Relaxed surfaces of Sc2O (I41/amd)

Miller indices refer to the conventional cell with roughly a = 4.4 Å, c = 9.8 Å. A slab's termination, or an adsorbate's site, needn't be the most stable one. Unless it was free, the lattice is the bulk crystal's, which may come from another functional.

A (001) slab with O added as an adsorbate (O9Sc16), relaxed in RPBE with the first 12 atoms held:
25
Lattice="4.4406 4.4406 0 -4.4406 4.4406 0 0 0 22.6055" pbc="T T F"
Sc 0 3.33 6.286
Sc 0 7.771 6.286
O -2.22 3.33 6.359
O 2.22 3.33 6.359
Sc -2.22 5.551 6.607
Sc 2.22 5.551 6.607
Sc -2.22 3.33 8.687
Sc 2.22 3.33 8.687
O -2.22 5.551 8.832
O 2.22 5.551 8.832
Sc 0 1.11 8.96
Sc 0 5.551 8.96
Sc 2.22 5.551 11.108
Sc -2.22 5.551 11.174
O -0.019 1.11 11.286
O 0.019 5.551 11.286
Sc 0 3.33 11.384
Sc 0 7.771 11.384
Sc 0.01 1.11 13.488
Sc -0.01 5.551 13.488
O 0 3.33 13.708
O 0 7.771 13.708
Sc 2.22 3.251 13.756
Sc -2.22 3.41 13.756
O -2.22 5.551 13.881

A (001) slab with O added as an adsorbate (O9Sc16), relaxed in RPBE with the first 12 atoms held:
25
Lattice="4.4406 4.4406 0 -4.4406 4.4406 0 0 0 22.6055" pbc="T T F"
Sc 0 3.33 6.286
Sc 0 7.771 6.286
O -2.22 3.33 6.359
O 2.22 3.33 6.359
Sc -2.22 5.551 6.607
Sc 2.22 5.551 6.607
Sc -2.22 3.33 8.687
Sc 2.22 3.33 8.687
O -2.22 5.551 8.832
O 2.22 5.551 8.832
Sc 0 1.11 8.96
Sc 0 5.551 8.96
Sc -2.232 5.551 11.062
Sc 2.23 5.551 11.141
O 0.065 1.11 11.34
O -0.062 5.551 11.3
Sc 0.004 3.318 11.453
Sc 0.004 7.783 11.453
Sc -0.355 5.551 13.485
Sc 0.253 1.11 13.66
O 0.066 3.407 13.733
O 0.066 7.694 13.733
Sc -2.179 2.923 13.935
Sc 2.262 3.738 13.935
O 2.87 5.551 14.698
